Relaxed structures: Fm-3m LiF(100) on Pm-3m SrZrO3(100)

9 cells of LiF(100) on 4 of SrZrO3(100), with [01-1] along [010]; the film is strained by −1.6% and −1.6% in the plane and +1.3% along its normal. The learned potential PET-MAD placed the film on the substrate, for up to three pairs of terminations. DFT then relaxed up to 6 Å on each side of the interface, with the rest of the substrate held and the rest of the film rigid, and the same atoms of each slab alone.

The interface (81 F, 81 Li, 60 O, 20 Sr and 20 Zr atoms), relaxed in r2SCAN+rVV10:
262
Lattice="8.2797 0 0 0 8.2797 0 0 0 50.4" pbc="T T F"
O 0.002 2.064 6.673
Zr 2.068 2.065 6.66
O 4.141 2.064 6.673
Zr 6.207 2.065 6.66
O 2.075 4.136 6.672
O 6.215 4.136 6.672
O 0.002 6.204 6.673
Zr 2.068 6.205 6.66
O 4.141 6.204 6.673
Zr 6.207 6.205 6.66
O 2.075 8.276 6.672
O 6.215 8.276 6.672
Sr 4.132 4.134 8.493
Sr 8.272 4.134 8.493
Sr 4.132 8.274 8.493
Sr 8.272 8.274 8.493
O 2.075 2.068 8.613
O 6.215 2.068 8.613
O 2.075 6.208 8.613
O 6.215 6.208 8.613
O 0.004 2.07 10.699
Zr 2.071 2.069 10.705
O 4.144 2.07 10.699
Zr 6.21 2.069 10.705
O 2.084 4.139 10.702
O 6.224 4.139 10.702
O 0.004 6.21 10.699
Zr 2.071 6.209 10.705
O 4.144 6.21 10.699
Zr 6.21 6.209 10.705
O 2.084 8.279 10.702
O 6.224 8.279 10.702
Sr 0 0 12.751
Sr 4.14 0 12.751
O 2.07 2.07 12.751
O 6.21 2.07 12.751
Sr 0 4.14 12.751
Sr 4.14 4.14 12.751
O 2.07 6.21 12.751
O 6.21 6.21 12.751
O 2.07 0 14.82
O 6.21 0 14.82
O 0 2.07 14.82
Zr 2.07 2.07 14.82
O 4.14 2.07 14.82
Zr 6.21 2.07 14.82
O 2.07 4.14 14.82
O 6.21 4.14 14.82
O 0 6.21 14.82
Zr 2.07 6.21 14.82
O 4.14 6.21 14.82
Zr 6.21 6.21 14.82
Sr 0 0 16.89
Sr 4.14 0 16.89
O 2.07 2.07 16.89
O 6.21 2.07 16.89
Sr 0 4.14 16.89
Sr 4.14 4.14 16.89
O 2.07 6.21 16.89
O 6.21 6.21 16.89
O 2.07 0 18.96
O 6.21 0 18.96
O 0 2.07 18.96
Zr 2.07 2.07 18.96
O 4.14 2.07 18.96
Zr 6.21 2.07 18.96
O 2.07 4.14 18.96
O 6.21 4.14 18.96
O 0 6.21 18.96
Zr 2.07 6.21 18.96
O 4.14 6.21 18.96
Zr 6.21 6.21 18.96
Sr 0.015 4.139 20.921
Sr 4.09 4.142 20.91
Sr 8.128 0.004 21.036
O 6.101 1.876 21.029
O 2.264 2.212 21.029
O 2.268 6.07 21.03
O 6.097 6.402 21.029
Sr 4.133 8.277 20.96
O 0.001 2.456 22.815
O 5.789 4.139 22.837
O 0.001 5.823 22.814
O 1.723 0.001 22.892
Zr 2.052 2.075 23.095
Zr 6.201 2.062 23.118
Zr 2.05 6.207 23.095
Zr 6.202 6.221 23.119
O 6.646 0 23.213
O 4.136 1.691 23.336
O 2.418 4.141 23.312
O 4.136 6.588 23.337
Sr 0.029 4.14 24.735
Sr 4.413 4.142 24.937
Sr 0.021 0.006 25.03
Sr 3.676 0 25.105
O 1.776 1.818 25.126
O 6.46 2.439 25.106
O 6.46 5.84 25.105
O 1.776 6.467 25.125
Li 1.571 2.523 26.934
Li 1.572 5.767 26.929
Li 6.792 2.626 27.009
Li 6.793 5.664 27.006
F 2.931 4.146 27.111
F 0.091 4.146 27.187
F 0.015 1.296 27.442
F 0.014 6.998 27.438
F 5.491 4.145 27.454
F 2.889 1.311 27.648
F 2.887 6.982 27.647
F 5.5 6.964 27.649
F 5.502 1.329 27.656
Li 1.445 0.005 27.797
Li 6.882 0.006 27.818
Li 4.184 2.736 27.776
Li 4.184 5.555 27.775
Li 4.222 0.007 27.994
Li 0.06 4.147 29.23
F 1.411 0.007 29.647
Li 0.045 1.466 29.592
F 1.429 2.782 29.599
F 4.172 2.796 29.635
F 6.959 2.78 29.609
Li 5.644 4.147 29.587
F 1.428 5.513 29.601
F 4.172 5.499 29.634
F 6.959 5.515 29.608
Li 0.044 6.829 29.597
F 6.955 0.007 29.662
Li 2.767 1.426 29.697
Li 5.607 1.437 29.701
Li 2.73 4.147 29.71
Li 2.768 6.868 29.697
Li 5.606 6.857 29.701
F 4.189 0.007 29.77
Li 6.975 2.797 31.643
Li 6.974 5.497 31.644
Li 1.409 0.008 31.668
Li 4.186 0.008 31.695
Li 6.96 0.008 31.668
F 0.047 1.392 31.653
F 2.797 1.4 31.666
F 5.573 1.401 31.667
Li 1.391 2.788 31.66
Li 4.191 2.779 31.679
F 0.05 4.148 31.704
F 2.803 4.148 31.663
F 5.566 4.147 31.651
Li 1.391 5.507 31.656
Li 4.19 5.516 31.681
F 0.047 6.904 31.653
F 2.797 6.895 31.666
F 5.573 6.894 31.667
F 1.425 0.008 33.682
F 4.185 0.008 33.682
F 6.945 0.008 33.682
Li 0.046 1.388 33.682
Li 2.805 1.388 33.682
Li 5.565 1.388 33.682
F 1.425 2.768 33.682
F 4.185 2.768 33.682
F 6.945 2.768 33.682
Li 0.046 4.148 33.682
Li 2.805 4.148 33.682
Li 5.565 4.148 33.682
F 1.425 5.528 33.682
F 4.185 5.528 33.682
F 6.945 5.528 33.682
Li 0.046 6.908 33.682
Li 2.805 6.908 33.682
Li 5.565 6.908 33.682
Li 1.425 0.008 35.691
Li 4.185 0.008 35.691
Li 6.945 0.008 35.691
F 0.046 1.388 35.691
F 2.805 1.388 35.691
F 5.565 1.388 35.691
Li 1.425 2.768 35.691
Li 4.185 2.768 35.691
Li 6.945 2.768 35.691
F 0.046 4.148 35.691
F 2.805 4.148 35.691
F 5.565 4.148 35.691
Li 1.425 5.528 35.691
Li 4.185 5.528 35.691
Li 6.945 5.528 35.691
F 0.046 6.908 35.691
F 2.805 6.908 35.691
F 5.565 6.908 35.691
F 1.425 0.008 37.701
F 4.185 0.008 37.701
F 6.945 0.008 37.701
Li 0.046 1.388 37.701
Li 2.805 1.388 37.701
Li 5.565 1.388 37.701
F 1.425 2.768 37.701
F 4.185 2.768 37.701
F 6.945 2.768 37.701
Li 0.046 4.148 37.701
Li 2.805 4.148 37.701
Li 5.565 4.148 37.701
F 1.425 5.528 37.701
F 4.185 5.528 37.701
F 6.945 5.528 37.701
Li 0.046 6.908 37.701
Li 2.805 6.908 37.701
Li 5.565 6.908 37.701
Li 1.425 0.008 39.71
Li 4.185 0.008 39.71
Li 6.945 0.008 39.71
F 0.046 1.388 39.71
F 2.805 1.388 39.71
F 5.565 1.388 39.71
Li 1.425 2.768 39.71
Li 4.185 2.768 39.71
Li 6.945 2.768 39.71
F 0.046 4.148 39.71
F 2.805 4.148 39.71
F 5.565 4.148 39.71
Li 1.425 5.528 39.71
Li 4.185 5.528 39.71
Li 6.945 5.528 39.71
F 0.046 6.908 39.71
F 2.805 6.908 39.71
F 5.565 6.908 39.71
F 1.428 0.008 41.723
F 4.188 0.008 41.723
F 6.948 0.008 41.723
Li 0.049 1.389 41.731
Li 2.809 1.389 41.731
Li 5.569 1.389 41.731
F 1.428 2.768 41.723
F 4.188 2.768 41.723
F 6.948 2.768 41.723
Li 0.049 4.149 41.731
Li 2.809 4.149 41.731
Li 5.569 4.149 41.731
F 1.428 5.527 41.723
F 4.188 5.527 41.723
F 6.948 5.527 41.723
Li 0.049 6.909 41.731
Li 2.809 6.909 41.731
Li 5.569 6.909 41.731
Li 1.428 0.006 43.687
Li 4.188 0.006 43.687
Li 6.947 0.006 43.687
Li 1.428 2.766 43.687
Li 4.188 2.766 43.687
Li 6.947 2.766 43.687
Li 1.428 5.526 43.687
Li 4.188 5.526 43.687
Li 6.947 5.526 43.687
F 0.05 1.388 43.77
F 2.81 1.388 43.77
F 5.57 1.388 43.77
F 0.05 4.148 43.77
F 2.81 4.148 43.77
F 5.57 4.148 43.77
F 0.05 6.907 43.77
F 2.81 6.907 43.77
F 5.57 6.907 43.77

The strained slab of Fm-3m LiF(100) alone (81 F and 81 Li atoms), relaxed in r2SCAN+rVV10:
162
Lattice="8.2797 0 0 0 8.2797 0 0 0 30.24" pbc="T T F"
Li 1.426 0.008 7.114
Li 4.186 0.008 7.115
Li 6.947 0.008 7.114
F 0.047 1.388 7.056
F 2.807 1.389 7.056
F 5.567 1.388 7.056
Li 1.428 2.768 7.116
Li 4.187 2.768 7.115
Li 6.947 2.767 7.115
F 0.047 4.148 7.056
F 2.808 4.149 7.056
F 5.567 4.148 7.055
Li 1.427 5.527 7.114
Li 4.186 5.527 7.115
Li 6.947 5.527 7.114
F 0.047 6.908 7.055
F 2.807 6.908 7.055
F 5.567 6.908 7.056
F 1.427 0.009 9.089
F 4.187 0.009 9.089
F 6.947 0.009 9.089
Li 0.045 1.388 9.079
Li 2.806 1.389 9.077
Li 5.566 1.389 9.077
F 1.427 2.769 9.089
F 4.187 2.769 9.089
F 6.947 2.769 9.089
Li 0.046 4.149 9.077
Li 2.806 4.149 9.081
Li 5.566 4.149 9.077
F 1.427 5.529 9.089
F 4.187 5.529 9.089
F 6.947 5.528 9.089
Li 0.046 6.909 9.076
Li 2.806 6.908 9.078
Li 5.566 6.908 9.075
Li 1.425 0.009 11.099
Li 4.185 0.01 11.099
Li 6.945 0.008 11.1
F 0.046 1.389 11.099
F 2.806 1.389 11.099
F 5.566 1.389 11.1
Li 1.425 2.769 11.1
Li 4.185 2.769 11.098
Li 6.944 2.769 11.1
F 0.046 4.149 11.099
F 2.806 4.149 11.099
F 5.566 4.149 11.099
Li 1.424 5.529 11.099
Li 4.186 5.53 11.099
Li 6.944 5.529 11.099
F 0.046 6.909 11.1
F 2.806 6.909 11.099
F 5.566 6.909 11.1
F 1.425 0.01 13.111
F 4.185 0.01 13.111
F 6.944 0.01 13.111
Li 0.045 1.39 13.111
Li 2.805 1.39 13.111
Li 5.564 1.39 13.111
F 1.425 2.77 13.111
F 4.185 2.77 13.111
F 6.944 2.77 13.111
Li 0.045 4.15 13.111
Li 2.805 4.15 13.111
Li 5.564 4.15 13.111
F 1.425 5.53 13.111
F 4.185 5.53 13.111
F 6.944 5.53 13.111
Li 0.045 6.91 13.111
Li 2.805 6.91 13.111
Li 5.564 6.91 13.111
Li 1.425 0.01 15.12
Li 4.185 0.01 15.12
Li 6.944 0.01 15.12
F 0.045 1.39 15.12
F 2.805 1.39 15.12
F 5.564 1.39 15.12
Li 1.425 2.77 15.12
Li 4.185 2.77 15.12
Li 6.944 2.77 15.12
F 0.045 4.15 15.12
F 2.805 4.15 15.12
F 5.564 4.15 15.12
Li 1.425 5.53 15.12
Li 4.185 5.53 15.12
Li 6.944 5.53 15.12
F 0.045 6.91 15.12
F 2.805 6.91 15.12
F 5.564 6.91 15.12
F 1.425 0.01 17.13
F 4.185 0.01 17.13
F 6.944 0.01 17.13
Li 0.045 1.39 17.13
Li 2.805 1.39 17.13
Li 5.564 1.39 17.13
F 1.425 2.77 17.13
F 4.185 2.77 17.13
F 6.944 2.77 17.13
Li 0.045 4.15 17.13
Li 2.805 4.15 17.13
Li 5.564 4.15 17.13
F 1.425 5.53 17.13
F 4.185 5.53 17.13
F 6.944 5.53 17.13
Li 0.045 6.91 17.13
Li 2.805 6.91 17.13
Li 5.564 6.91 17.13
Li 1.425 0.01 19.139
Li 4.185 0.01 19.139
Li 6.944 0.01 19.139
F 0.045 1.39 19.139
F 2.805 1.39 19.139
F 5.564 1.39 19.139
Li 1.425 2.77 19.139
Li 4.185 2.77 19.139
Li 6.944 2.77 19.139
F 0.045 4.15 19.139
F 2.805 4.15 19.139
F 5.564 4.15 19.139
Li 1.425 5.53 19.139
Li 4.185 5.53 19.139
Li 6.944 5.53 19.139
F 0.045 6.91 19.139
F 2.805 6.91 19.139
F 5.564 6.91 19.139
F 1.427 0.01 21.152
F 4.187 0.01 21.152
F 6.947 0.01 21.152
Li 0.048 1.391 21.161
Li 2.808 1.391 21.161
Li 5.568 1.391 21.161
F 1.427 2.769 21.152
F 4.187 2.769 21.152
F 6.947 2.769 21.152
Li 0.048 4.151 21.161
Li 2.808 4.151 21.161
Li 5.568 4.151 21.161
F 1.427 5.529 21.152
F 4.187 5.529 21.152
F 6.947 5.529 21.152
Li 0.048 6.91 21.161
Li 2.808 6.91 21.161
Li 5.568 6.91 21.161
Li 1.427 0.008 23.116
Li 4.187 0.008 23.116
Li 6.947 0.008 23.116
Li 1.427 2.768 23.116
Li 4.187 2.768 23.116
Li 6.947 2.768 23.116
Li 1.427 5.528 23.116
Li 4.187 5.528 23.116
Li 6.947 5.528 23.116
F 0.049 1.39 23.198
F 2.809 1.39 23.198
F 5.569 1.39 23.198
F 0.049 4.149 23.198
F 2.809 4.149 23.198
F 5.569 4.149 23.198
F 0.049 6.909 23.198
F 2.809 6.909 23.198
F 5.569 6.909 23.198

The interface (81 F, 81 Li, 60 O, 20 Sr and 20 Zr atoms), relaxed in r2SCAN+rVV10:
262
Lattice="8.2797 0 0 0 8.2797 0 0 0 50.4" pbc="T T F"
O 2.052 2.053 6.537
O 6.191 2.053 6.537
O 2.052 6.193 6.537
O 6.191 6.193 6.537
Sr 0.012 0.011 6.848
Sr 4.152 0.011 6.848
Sr 0.012 4.151 6.848
Sr 4.152 4.151 6.848
Zr 2.069 2.069 8.562
O 4.137 2.063 8.62
Zr 6.209 2.069 8.562
O 8.277 2.063 8.62
O 2.067 4.137 8.619
O 6.207 4.137 8.619
Zr 2.069 6.209 8.562
O 4.137 6.203 8.62
Zr 6.209 6.209 8.562
O 8.277 6.203 8.62
O 2.067 8.277 8.619
O 6.207 8.277 8.619
O 2.069 2.069 10.694
O 6.209 2.069 10.694
O 2.069 6.209 10.694
O 6.209 6.209 10.694
Sr 0 4.137 10.755
Sr 4.14 4.137 10.755
Sr 0 8.277 10.755
Sr 4.14 8.277 10.755
O 2.07 0 12.75
O 6.21 0 12.75
O 0 2.07 12.75
Zr 2.07 2.07 12.75
O 4.14 2.07 12.75
Zr 6.21 2.07 12.75
O 2.07 4.14 12.75
O 6.21 4.14 12.75
O 0 6.21 12.75
Zr 2.07 6.21 12.75
O 4.14 6.21 12.75
Zr 6.21 6.21 12.75
Sr 0 0 14.82
Sr 4.14 0 14.82
O 2.07 2.07 14.82
O 6.21 2.07 14.82
Sr 0 4.14 14.82
Sr 4.14 4.14 14.82
O 2.07 6.21 14.82
O 6.21 6.21 14.82
O 2.07 0 16.89
O 6.21 0 16.89
O 0 2.07 16.89
Zr 2.07 2.07 16.89
O 4.14 2.07 16.89
Zr 6.21 2.07 16.89
O 2.07 4.14 16.89
O 6.21 4.14 16.89
O 0 6.21 16.89
Zr 2.07 6.21 16.89
O 4.14 6.21 16.89
Zr 6.21 6.21 16.89
Sr 0 0 18.96
Sr 4.14 0 18.96
O 2.07 2.07 18.96
O 6.21 2.07 18.96
Sr 0 4.14 18.96
Sr 4.14 4.14 18.96
O 2.07 6.21 18.96
O 6.21 6.21 18.96
O -0.001 2.526 20.901
O 0 5.756 20.899
O 1.634 0.002 20.972
O 6.64 0.001 21.032
Zr 2.053 2.059 21.013
Zr 6.225 2.066 21.012
O 5.763 4.14 21.001
Zr 2.053 6.222 21.012
Zr 6.225 6.216 21.012
O 4.139 1.659 21.114
O 2.497 4.141 21.068
O 4.14 6.624 21.111
Sr 0.007 4.144 22.971
O 1.835 2.032 23.083
O 6.442 2.166 23.082
Sr 4.171 4.142 23.071
O 6.442 6.116 23.078
O 1.837 6.252 23.079
Sr 4.101 0 23.213
Sr 8.278 0 23.232
O 4.139 5.997 24.847
O 5.992 0.004 24.895
O 4.139 2.292 24.854
O 2.309 0.004 25.022
O 1.691 4.143 24.964
Zr 2.058 2.07 25.072
Zr 6.224 2.074 25.064
O 6.576 4.143 25.055
Zr 2.056 6.214 25.071
Zr 6.226 6.209 25.064
O 8.276 1.775 25.295
O 8.277 6.534 25.273
Li 8.269 4.095 26.082
Li 0.005 1.33 27.334
F 1.641 2.613 27.282
F 6.686 2.609 27.332
F 1.644 5.708 27.274
F 6.671 5.721 27.31
Li 0.004 6.99 27.301
Li 2.822 4.161 27.717
Li 5.502 4.161 27.659
F 1.39 0.021 27.845
F 6.89 0.022 27.817
F 4.151 0.026 27.921
F 4.16 2.764 27.879
F 4.157 5.563 27.879
Li 2.827 1.326 27.973
Li 5.472 1.335 27.987
Li 2.825 7.003 27.964
Li 5.47 6.996 27.978
F 2.716 4.163 29.734
F 5.588 4.165 29.744
Li 1.32 0.022 29.767
Li 6.982 0.022 29.762
F 2.752 1.42 29.845
F 5.553 1.415 29.849
F 0.011 1.45 29.785
Li 1.349 2.798 29.826
Li 4.159 2.815 29.806
Li 6.957 2.803 29.769
F 0.016 4.164 29.787
Li 1.349 5.531 29.83
Li 4.158 5.514 29.801
Li 6.956 5.527 29.79
F 0.01 6.877 29.795
F 2.752 6.909 29.843
F 5.552 6.912 29.847
Li 4.151 0.023 29.907
F 1.383 0.025 31.812
F 4.152 0.024 31.832
F 6.922 0.025 31.814
Li 0.009 1.41 31.81
Li 2.759 1.409 31.823
Li 5.551 1.413 31.821
F 1.392 2.793 31.822
F 4.152 2.8 31.8
F 6.916 2.792 31.824
Li 0.007 4.163 31.812
Li 2.765 4.165 31.825
Li 5.548 4.164 31.814
F 1.392 5.536 31.822
F 4.152 5.529 31.8
F 6.915 5.537 31.825
Li 0.01 6.921 31.813
Li 2.76 6.92 31.822
Li 5.549 6.918 31.822
Li 1.393 0.025 33.825
Li 4.153 0.025 33.825
Li 6.913 0.025 33.825
F 0.013 1.405 33.825
F 2.773 1.405 33.825
F 5.533 1.405 33.825
Li 1.393 2.785 33.825
Li 4.153 2.785 33.825
Li 6.913 2.785 33.825
F 0.013 4.165 33.825
F 2.773 4.165 33.825
F 5.533 4.165 33.825
Li 1.393 5.545 33.825
Li 4.153 5.545 33.825
Li 6.913 5.545 33.825
F 0.013 6.925 33.825
F 2.773 6.925 33.825
F 5.533 6.925 33.825
F 1.393 0.025 35.834
F 4.153 0.025 35.834
F 6.913 0.025 35.834
Li 0.013 1.405 35.834
Li 2.773 1.405 35.834
Li 5.533 1.405 35.834
F 1.393 2.785 35.834
F 4.153 2.785 35.834
F 6.913 2.785 35.834
Li 0.013 4.165 35.834
Li 2.773 4.165 35.834
Li 5.533 4.165 35.834
F 1.393 5.545 35.834
F 4.153 5.545 35.834
F 6.913 5.545 35.834
Li 0.013 6.925 35.834
Li 2.773 6.925 35.834
Li 5.533 6.925 35.834
Li 1.393 0.025 37.844
Li 4.153 0.025 37.844
Li 6.913 0.025 37.844
F 0.013 1.405 37.844
F 2.773 1.405 37.844
F 5.533 1.405 37.844
Li 1.393 2.785 37.844
Li 4.153 2.785 37.844
Li 6.913 2.785 37.844
F 0.013 4.165 37.844
F 2.773 4.165 37.844
F 5.533 4.165 37.844
Li 1.393 5.545 37.844
Li 4.153 5.545 37.844
Li 6.913 5.545 37.844
F 0.013 6.925 37.844
F 2.773 6.925 37.844
F 5.533 6.925 37.844
F 1.393 0.025 39.853
F 4.153 0.025 39.853
F 6.913 0.025 39.853
Li 0.013 1.405 39.853
Li 2.773 1.405 39.853
Li 5.533 1.405 39.853
F 1.393 2.785 39.853
F 4.153 2.785 39.853
F 6.913 2.785 39.853
Li 0.013 4.165 39.853
Li 2.773 4.165 39.853
Li 5.533 4.165 39.853
F 1.393 5.545 39.853
F 4.153 5.545 39.853
F 6.913 5.545 39.853
Li 0.013 6.925 39.853
Li 2.773 6.925 39.853
Li 5.533 6.925 39.853
Li 1.396 0.026 41.875
Li 4.156 0.026 41.875
Li 6.916 0.026 41.875
F 0.016 1.405 41.867
F 2.776 1.405 41.867
F 5.536 1.405 41.867
Li 1.396 2.786 41.875
Li 4.156 2.786 41.875
Li 6.916 2.786 41.875
F 0.016 4.165 41.867
F 2.776 4.165 41.867
F 5.536 4.165 41.867
Li 1.396 5.546 41.875
Li 4.156 5.546 41.875
Li 6.916 5.546 41.875
F 0.016 6.925 41.867
F 2.776 6.925 41.867
F 5.536 6.925 41.867
Li 0.015 1.403 43.83
Li 2.775 1.403 43.83
Li 5.535 1.403 43.83
Li 0.015 4.163 43.83
Li 2.775 4.163 43.83
Li 5.535 4.163 43.83
Li 0.015 6.923 43.83
Li 2.775 6.923 43.83
Li 5.535 6.923 43.83
F 1.398 0.025 43.913
F 4.158 0.025 43.913
F 6.918 0.025 43.913
F 1.398 2.785 43.913
F 4.158 2.785 43.913
F 6.918 2.785 43.913
F 1.398 5.545 43.913
F 4.158 5.545 43.913
F 6.918 5.545 43.913
